Relaxed point defects in Ba3Si4Te (I4/mcm)

Each is one defect in a periodic cell, named by the atoms that it adds and removes. Nearby atoms may have rearranged, and its site needn't be the most stable one. Unless it was free, the lattice is the bulk crystal's, which may come from another functional.

One interstitial H atom (Ba24HSi32Te8, charge +1), relaxed in r2SCAN:
65
Lattice="-8.9833 -8.9833 0 8.9833 -8.9833 0 0 0 13.1694" pbc="T T T"
Te 0.068 -8.982 0.009
Te -4.425 -4.486 0.01
Ba -5.937 -10.495 0.109
H 4.624 -8.901 1.421
Si -0.834 -5.38 2.419
Si -0.805 -14.343 2.452
Si 0.94 -12.595 2.496
Si -3.543 -9.834 2.481
Si -5.291 -8.09 2.495
Si 0.92 -3.625 2.456
Si 5.511 -9.862 2.565
Si 3.653 -8.006 2.575
Ba 0.066 -17.828 3.287
Ba -4.283 -13.46 3.284
Ba -0.06 -8.997 3.295
Ba -4.426 -4.615 3.294
Si 0.913 -5.416 4.046
Si 0.926 -14.372 4.105
Si -0.82 -12.635 4.124
Si -5.301 -9.858 4.106
Si 3.657 -9.863 4.059
Si -3.554 -8.111 4.134
Si 5.442 -8.083 4.132
Si -0.851 -3.657 4.068
Ba 1.563 -2.991 6.394
Ba 1.561 -11.975 6.546
Te -4.427 -13.48 6.573
Ba -2.926 -10.48 6.608
Te -8.926 -8.98 6.572
Te 0.07 -8.98 6.585
Ba -5.931 -7.475 6.591
Ba -1.438 -5.991 6.609
Te -4.429 -4.481 6.583
Ba -1.43 -14.963 6.734
Ba 6.079 -10.502 6.719
Ba 3.024 -7.451 6.715
Si 0.963 -5.327 9.013
Si -0.784 -3.583 9.029
Si 0.979 -14.312 9.072
Si -0.78 -12.559 9.091
Si 3.648 -9.879 9.056
Si -5.294 -9.846 9.052
Si -3.552 -8.104 9.09
Si 5.412 -8.113 9.11
Ba -4.545 -13.309 9.873
Ba -8.744 -9.086 9.872
Ba 0.04 -8.994 9.881
Ba -4.455 -4.535 9.878
Si -0.803 -5.361 10.633
Si -0.79 -14.345 10.679
Si 0.96 -12.592 10.724
Si -3.562 -9.879 10.698
Si 5.391 -9.92 10.676
Si 3.624 -8.158 10.697
Si -5.308 -8.138 10.721
Si 0.945 -3.615 10.677
Ba 6.139 -7.403 12.835
Ba -1.444 -11.972 13.142
Ba -2.923 -7.479 13.133
Ba 1.543 -5.977 13.145
Ba -1.421 -3.012 13.124
Ba 1.569 -14.983 13.166
Te -4.436 -13.491 13.159
Ba 3.003 -10.533 13.165
Te -8.927 -8.995 13.159

One interstitial H atom (Ba24HSi32Te8, charge -1), loosely relaxed in r2SCAN:
65
Lattice="-8.9833 -8.9833 0 8.9833 -8.9833 0 0 0 13.1694" pbc="T T T"
Ba -5.954 -10.474 0.044
Te -4.492 -4.495 0.025
Te -0.006 -0.019 0.019
Ba -1.526 -11.958 0.123
Ba -2.999 -7.528 0.061
Ba -1.514 -2.998 0.312
Si -5.441 -8.04 2.248
Si 3.584 -8.085 2.395
Si 5.333 -9.841 2.489
Si -0.809 -5.47 2.512
Si 0.961 -3.712 2.487
Si -0.914 -14.344 2.6
Si 0.823 -12.616 2.571
Si -3.402 -10.074 2.622
H -6.557 -6.929 2.661
Ba 0.227 -17.628 3.303
Ba 4.111 -13.715 3.307
Ba -4.469 -13.464 3.28
Ba -0.015 -9.041 3.271
Si -5.437 -9.753 3.905
Si -3.709 -8.029 3.888
Si 5.297 -8.026 4.048
Si 3.532 -9.779 4.065
Si -0.842 -3.644 4.054
Si -0.952 -12.543 4.18
Si 0.912 -5.405 4.152
Si 0.799 -14.298 4.263
Ba -3.051 -10.455 6.248
Ba 5.982 -10.489 6.291
Ba -1.54 -5.989 6.476
Ba 1.468 -2.977 6.54
Ba -1.55 -14.956 6.647
Te 4.458 -13.456 6.586
Te -0.039 -8.966 6.558
Te 8.95 -8.98 6.586
Ba 2.946 -7.476 6.643
Te 4.446 -4.471 6.572
Ba 1.447 -11.961 6.676
Ba -6.014 -7.479 6.788
Si -5.332 -9.924 9.047
Si 3.628 -9.912 9.034
Si -3.584 -8.189 9.012
Si 5.38 -8.173 9
Si -0.879 -3.651 9.005
Si 0.833 -14.351 9.11
Si -0.92 -12.595 9.089
Si 0.857 -5.387 9.088
Ba -4.473 -13.37 9.865
Ba -0.146 -8.983 9.86
Ba -4.323 -4.414 9.886
Ba -0.127 -0.184 9.888
Si -5.376 -8.101 10.616
Si 3.614 -8.116 10.624
Si -0.921 -14.32 10.736
Si 0.835 -12.569 10.707
Si 5.355 -9.862 10.686
Si -3.635 -9.846 10.721
Si -0.911 -5.315 10.715
Si 0.834 -3.582 10.675
Ba 1.508 -15.002 13.039
Ba 2.99 -10.492 13.136
Te 0.019 -8.999 13.135
Ba 1.502 -6.002 13.078
Te 4.488 -4.517 13.144
Ba 5.989 -7.49 13.153

One interstitial H atom (Ba24HSi32Te8, atomic moments summing to 0.3 μB), loosely relaxed in r2SCAN:
65
Lattice="-8.9833 -8.9833 0 8.9833 -8.9833 0 0 0 13.1694" pbc="T T T"
Ba -5.993 -10.481 0.029
Te 8.98 -8.983 0
Ba -3.007 -7.495 0.048
Ba -1.529 -11.968 0.074
Ba -1.517 -2.99 0.206
Si -5.423 -8.06 2.39
Si 3.594 -8.113 2.418
Si -0.9 -14.362 2.498
Si 0.84 -12.628 2.472
Si 5.338 -9.867 2.466
Si -0.853 -5.423 2.497
Si 0.913 -3.667 2.471
Si -3.444 -10.037 2.586
H -6.467 -7.02 2.977
Ba 0.092 -17.764 3.286
Ba 4.229 -13.541 3.289
Ba 0.074 -8.985 3.287
Ba 4.456 -4.563 3.269
Si -0.985 -12.515 4.04
Si -5.378 -9.824 4.017
Si -3.638 -8.09 3.999
Si 3.569 -9.824 4.081
Si 5.328 -8.079 4.06
Si 0.888 -5.38 4.125
Si -0.866 -3.621 4.07
Si 0.768 -14.265 4.199
Ba 5.983 -10.496 6.396
Ba -3.013 -10.487 6.483
Ba -1.517 -5.986 6.508
Ba 1.478 -2.993 6.544
Ba -1.535 -14.967 6.608
Te 4.464 -13.485 6.574
Ba 1.466 -11.964 6.638
Te -0.027 -8.973 6.57
Te 8.972 -8.98 6.575
Ba 2.972 -7.489 6.635
Te 4.462 -4.486 6.572
Ba -5.996 -7.498 6.751
Si -0.929 -12.586 9.023
Si 3.625 -9.907 9.037
Si 5.376 -8.163 9.007
Si -0.887 -3.625 9.015
Si 0.826 -14.343 9.077
Si -5.35 -9.907 9.074
Si -3.596 -8.158 9.051
Si 0.851 -5.366 9.08
Ba -4.505 -13.424 9.87
Ba -0.095 -8.96 9.866
Ba -4.343 -4.415 9.87
Ba -0.119 -0.144 9.877
Si 3.611 -8.113 10.628
Si -0.953 -14.296 10.679
Si 0.808 -12.541 10.652
Si -3.625 -9.858 10.724
Si 5.356 -9.86 10.684
Si -5.373 -8.108 10.658
Si -0.917 -5.313 10.704
Si 0.829 -3.576 10.68
Ba 1.475 -14.968 12.934
Ba 2.973 -10.482 13.111
Te -0.009 -8.983 13.144
Ba 5.974 -7.48 13.145
Ba 1.479 -5.981 13.095
Te 4.468 -13.487 13.166
Te 4.471 -4.498 13.157
